Relaxed structures: R-3 ZnTiO3(0001) on P63/mmc WSe2(0001)

3 cells of ZnTiO3(0001) on 7 of WSe2(0001), with [01-10] along [5-4-10]; the film is strained by −0.6% and −0.6% in the plane and +0.6% along its normal. The learned potential PET-MAD placed the film on the substrate, for up to three pairs of terminations. DFT then relaxed up to 6 Å on each side of the interface, with the rest of the substrate held and the rest of the film rigid, and the same atoms of each slab alone.

The interface (72 O, 56 Se, 24 Ti, 28 W and 24 Zn atoms), relaxed in r2SCAN+rVV10:
204
Lattice="-1.6497 8.5719 0 -6.5986 -5.7146 0 0 0 56" pbc="T T F"
Se -6.592 -1.912 6.757
Se -3.293 -1.912 6.757
Se -4.942 0.946 6.757
Se -1.643 0.946 6.757
Se -6.592 3.803 6.757
Se -3.293 3.803 6.757
Se -1.643 6.66 6.757
W -6.595 -3.817 8.42
W -4.945 -0.959 8.42
W -1.646 -0.959 8.42
W -6.595 1.898 8.42
W -3.296 1.898 8.42
W -4.945 4.755 8.42
W -1.646 4.755 8.42
Se -6.595 -1.912 10.081
Se -3.296 -1.912 10.081
Se -4.945 0.945 10.081
Se -1.646 0.945 10.081
Se -6.595 3.803 10.081
Se -3.296 3.803 10.081
Se -1.646 6.66 10.081
Se -6.599 -3.81 13.397
Se -4.949 -0.952 13.397
Se -1.65 -0.952 13.397
Se -6.599 1.905 13.397
Se -3.299 1.905 13.397
Se -4.949 4.762 13.397
Se -1.65 4.762 13.397
W -6.599 -1.905 15.063
W -3.299 -1.905 15.063
W -4.949 0.952 15.063
W -1.65 0.952 15.063
W -6.599 3.81 15.063
W -3.299 3.81 15.063
W -1.65 6.667 15.063
Se -6.599 -3.81 16.729
Se -4.949 -0.952 16.729
Se -1.65 -0.952 16.729
Se -6.599 1.905 16.729
Se -3.299 1.905 16.729
Se -4.949 4.762 16.729
Se -1.65 4.762 16.729
Se -6.599 -1.905 19.939
Se -3.299 -1.905 19.939
Se -4.949 0.952 19.939
Se -1.65 0.952 19.939
Se -6.599 3.81 19.939
Se -3.299 3.81 19.939
Se -1.65 6.667 19.939
W -6.599 -3.81 21.605
W -4.949 -0.952 21.605
W -1.65 -0.952 21.605
W -6.599 1.905 21.605
W -3.299 1.905 21.605
W -4.949 4.762 21.605
W -1.65 4.762 21.605
Se -6.599 -1.905 23.271
Se -3.299 -1.905 23.271
Se -4.949 0.952 23.271
Se -1.65 0.952 23.271
Se -6.599 3.81 23.271
Se -3.299 3.81 23.271
Se -1.65 6.667 23.271
Se -6.616 -3.793 26.507
Se -4.965 -0.926 26.532
Se -1.668 -0.934 26.51
Se -6.608 1.918 26.531
Se -3.324 1.918 26.531
Se -4.966 4.778 26.51
Se -1.665 4.78 26.509
W -6.621 -1.896 28.181
W -3.31 -1.896 28.179
W -4.967 0.969 28.213
W -1.657 0.968 28.181
W -6.62 3.835 28.181
W -3.313 3.835 28.179
W -1.675 6.682 28.179
Se -1.673 -0.931 29.847
Se -4.966 4.772 29.847
Se -1.66 4.783 29.847
Se -6.616 -3.792 29.854
Se -4.969 -0.961 29.852
Se -6.638 1.938 29.854
Se -3.294 1.934 29.853
Zn -4.463 -1.838 32.53
Zn -7.704 1.947 32.531
Zn -2.805 2.862 32.53
O -6.271 -2.172 32.897
O -3.779 -0.128 32.899
O -6.565 0.5 32.897
O -1.613 1.463 32.898
O -4.628 2.599 32.897
O -7.089 3.679 32.897
O -2.172 4.585 32.931
O -4.937 5.324 32.931
O -2.915 7.349 32.931
Ti -6.64 -3.772 33.755
Ti -4.991 0.99 33.754
Ti -3.341 5.753 33.767
Ti -7.194 -0.92 34.212
Ti -2.235 0.038 34.212
Ti -5.543 3.853 34.211
O -5.093 -3.561 35.097
O -2.648 -1.574 35.101
O -5.581 -0.462 35.09
O -0.633 0.497 35.098
O -3.438 1.206 35.09
O -5.955 2.228 35.089
O -0.999 3.178 35.097
O -3.942 4.303 35.101
O -1.785 5.957 35.102
Zn -4.44 -1.867 35.965
Zn -7.742 1.942 35.966
Zn -2.792 2.897 35.966
Zn -6.641 -3.772 36.685
Zn -4.991 0.991 36.684
Zn -3.342 5.753 36.691
O -5.977 -2.068 37.528
O -3.848 -0.437 37.53
O -6.799 0.716 37.531
O -1.85 1.668 37.531
O -4.328 2.695 37.528
O -7.147 3.373 37.53
O -2.198 4.325 37.53
O -5.149 5.478 37.531
O -2.678 7.457 37.528
Ti -7.191 -0.914 38.358
Ti -2.242 0.038 38.358
Ti -5.541 3.848 38.358
Ti -4.441 -1.866 38.911
Ti -7.741 1.943 38.911
Ti -2.792 2.896 38.911
O -4.833 -3.495 39.739
O -2.836 -1.391 39.74
O -5.657 -0.714 39.741
O -0.708 0.238 39.741
O -3.183 1.267 39.739
O -6.135 2.419 39.74
O -1.186 3.371 39.74
O -4.008 4.048 39.741
O -1.534 6.029 39.739
Zn -6.641 -3.771 40.583
Zn -4.992 0.991 40.583
Zn -3.342 5.753 40.583
Zn -7.191 -0.914 41.322
Zn -2.242 0.038 41.322
Zn -5.541 3.848 41.322
O -6.047 -2.341 42.165
O -4.049 -0.237 42.166
O -6.527 0.79 42.164
O -1.578 1.742 42.164
O -4.398 2.421 42.165
O -7.349 3.573 42.166
O -2.4 4.525 42.166
O -4.877 5.552 42.164
O -2.748 7.183 42.165
Ti -4.441 -1.866 42.993
Ti -7.741 1.943 42.993
Ti -2.792 2.896 42.993
Ti -6.641 -3.771 43.547
Ti -4.991 0.991 43.547
Ti -3.342 5.753 43.547
O -5.035 -3.296 44.375
O -2.908 -1.666 44.376
O -5.383 -0.638 44.374
O -0.434 0.315 44.374
O -3.386 1.466 44.375
O -6.207 2.143 44.376
O -1.258 3.096 44.376
O -3.733 4.125 44.374
O -1.736 6.229 44.375
Zn -7.191 -0.915 45.228
Zn -2.242 0.038 45.228
Zn -5.541 3.848 45.228
Zn -4.439 -1.868 45.934
Zn -7.739 1.942 45.934
Zn -2.79 2.895 45.934
O -6.225 -2.153 46.807
O -3.793 -0.177 46.805
O -6.598 0.537 46.805
O -1.649 1.489 46.805
O -4.575 2.609 46.807
O -7.092 3.633 46.805
O -2.143 4.585 46.805
O -4.948 5.299 46.805
O -2.925 7.371 46.807
Ti -6.639 -3.773 47.679
Ti -4.99 0.989 47.679
Ti -3.34 5.751 47.679
Ti -7.189 -0.917 48.163
Ti -2.24 0.036 48.163
Ti -5.539 3.846 48.163
O -5.092 -3.598 49
O -2.619 -1.568 48.998
O -5.609 -0.441 48.997
O -0.66 0.512 48.997
O -3.443 1.164 49
O -5.918 2.241 48.998
O -0.969 3.194 48.998
O -3.96 4.321 48.997
O -1.793 5.926 49
Zn -4.442 -1.87 49.244
Zn -7.741 1.94 49.244
Zn -2.792 2.892 49.244

The strained slab of R-3 ZnTiO3(0001) alone (72 O, 24 Ti and 24 Zn atoms), relaxed in r2SCAN+rVV10:
120
Lattice="-1.6497 8.5719 0 -6.5986 -5.7146 0 0 0 30.24" pbc="T T F"
Zn -4.444 -1.863 6.825
Zn -7.743 1.947 6.826
Zn -2.795 2.899 6.825
O -6.264 -2.163 7.073
O -3.794 -0.137 7.073
O -6.573 0.521 7.073
O -1.625 1.473 7.073
O -4.615 2.599 7.073
O -7.093 3.673 7.073
O -2.144 4.626 7.073
O -4.924 5.283 7.073
O -2.965 7.361 7.073
Ti -6.644 -3.768 7.907
Ti -4.994 0.995 7.907
Ti -3.344 5.756 7.907
Ti -7.193 -0.91 8.385
Ti -2.244 0.041 8.385
Ti -5.544 3.852 8.385
O -5.091 -3.552 9.261
O -2.658 -1.579 9.262
O -5.583 -0.458 9.261
O -0.634 0.495 9.261
O -3.441 1.21 9.261
O -5.957 2.231 9.261
O -1.008 3.183 9.261
O -3.933 4.304 9.261
O -1.792 5.972 9.261
Zn -4.444 -1.863 10.143
Zn -7.743 1.947 10.143
Zn -2.794 2.899 10.143
Zn -6.643 -3.767 10.844
Zn -4.993 0.995 10.844
Zn -3.344 5.757 10.844
O -5.979 -2.063 11.696
O -3.849 -0.432 11.698
O -6.801 0.721 11.699
O -1.851 1.673 11.699
O -4.329 2.7 11.696
O -7.149 3.378 11.698
O -2.2 4.33 11.698
O -5.151 5.483 11.699
O -2.679 7.462 11.696
Ti -7.193 -0.909 12.526
Ti -2.244 0.043 12.526
Ti -5.543 3.853 12.526
Ti -4.443 -1.861 13.079
Ti -7.742 1.948 13.079
Ti -2.793 2.901 13.079
O -4.835 -3.49 13.907
O -2.837 -1.386 13.907
O -5.659 -0.709 13.909
O -0.71 0.243 13.909
O -3.185 1.272 13.907
O -6.137 2.424 13.907
O -1.188 3.376 13.907
O -4.009 4.053 13.909
O -1.536 6.034 13.907
Zn -6.643 -3.766 14.751
Zn -4.993 0.996 14.751
Zn -3.344 5.758 14.751
Zn -7.193 -0.91 15.49
Zn -2.244 0.043 15.49
Zn -5.543 3.853 15.49
O -6.049 -2.337 16.333
O -4.051 -0.232 16.334
O -6.529 0.795 16.332
O -1.58 1.747 16.332
O -4.399 2.425 16.333
O -7.35 3.578 16.334
O -2.401 4.53 16.334
O -4.879 5.557 16.332
O -2.75 7.188 16.333
Ti -4.443 -1.861 17.161
Ti -7.742 1.948 17.161
Ti -2.793 2.901 17.161
Ti -6.643 -3.766 17.715
Ti -4.993 0.996 17.715
Ti -3.343 5.758 17.715
O -5.037 -3.291 18.543
O -2.909 -1.662 18.544
O -5.385 -0.633 18.542
O -0.436 0.32 18.542
O -3.387 1.471 18.543
O -6.209 2.148 18.544
O -1.26 3.101 18.544
O -3.735 4.13 18.542
O -1.738 6.233 18.543
Zn -7.192 -0.91 19.396
Zn -2.243 0.043 19.396
Zn -5.543 3.852 19.396
Zn -4.441 -1.863 20.102
Zn -7.74 1.947 20.102
Zn -2.791 2.899 20.102
O -6.226 -2.148 20.975
O -3.794 -0.172 20.973
O -6.599 0.542 20.973
O -1.65 1.494 20.973
O -4.577 2.614 20.975
O -7.094 3.637 20.973
O -2.145 4.59 20.973
O -4.95 5.304 20.973
O -2.927 7.376 20.975
Ti -6.641 -3.768 21.847
Ti -4.992 0.994 21.847
Ti -3.342 5.756 21.847
Ti -7.19 -0.912 22.331
Ti -2.241 0.041 22.331
Ti -5.541 3.85 22.331
O -5.094 -3.593 23.168
O -2.62 -1.563 23.166
O -5.611 -0.436 23.165
O -0.662 0.517 23.165
O -3.444 1.169 23.168
O -5.919 2.246 23.166
O -0.97 3.199 23.166
O -3.961 4.326 23.165
O -1.795 5.931 23.168
Zn -4.443 -1.865 23.412
Zn -7.743 1.945 23.412
Zn -2.794 2.897 23.412
